Relaxed point defects in Pd2Ag (I4/mmm)

Each is one defect in a periodic cell, named by the atoms that it adds and removes. Nearby atoms may have rearranged, and its site needn't be the most stable one. Unless it was free, the lattice is the bulk crystal's, which may come from another functional.

One Pd vacancy (Ag16Pd31), relaxed in r2SCAN:
47
Lattice="6.9382 -1.3876 -6.0899 1.3876 6.9382 -6.0899 4.1629 6.9382 6.0899" pbc="T T T"
Ag 8.325 5.552 -12.157
Pd 5.542 5.547 -8.15
Pd 8.331 8.335 -8.156
Ag 6.935 1.381 -6.077
Ag 4.158 4.167 -6.078
Ag 6.946 4.169 -6.132
Ag 4.158 6.94 -6.078
Ag 6.947 6.925 -6.137
Ag 9.701 6.929 -6.14
Ag 9.723 9.717 -6.08
Pd 8.328 5.551 -4.064
Pd 5.579 -0.027 -3.969
Pd 2.774 2.782 -4.021
Pd 5.555 2.772 -4.024
Pd 8.332 2.783 -4.044
Pd 2.751 5.579 -3.974
Pd 5.557 5.55 -4.04
Pd 2.752 8.305 -3.977
Pd 5.551 8.326 -4.031
Pd 8.324 8.316 -4.044
Pd 11.095 8.328 -4.029
Pd 8.331 11.097 -4.025
Pd 11.128 11.126 -3.969
Pd 1.374 1.381 -2.062
Pd 4.162 1.381 -2.066
Pd 1.382 4.156 -2.062
Pd 4.162 4.17 -2.07
Pd 6.951 4.17 -2.066
Pd 9.715 4.169 -2.066
Pd 4.17 6.942 -2.07
Pd 6.946 6.931 -2.063
Pd 9.706 6.932 -2.065
Pd 4.16 9.718 -2.071
Pd 6.937 9.713 -2.065
Pd 9.713 9.71 -2.063
Pd 6.93 12.495 -2.06
Ag 2.763 5.563 -0.051
Ag 2.77 2.774 0.005
Ag 5.552 2.772 -0.007
Ag 5.552 5.551 -0.002
Ag 8.336 5.55 0.019
Ag 5.549 8.332 -0.002
Ag 8.33 8.321 0.012
Ag 5.551 11.111 0.013
Pd 4.152 6.939 2.041
Pd 4.165 4.166 2.057
Pd 6.942 6.939 2.064
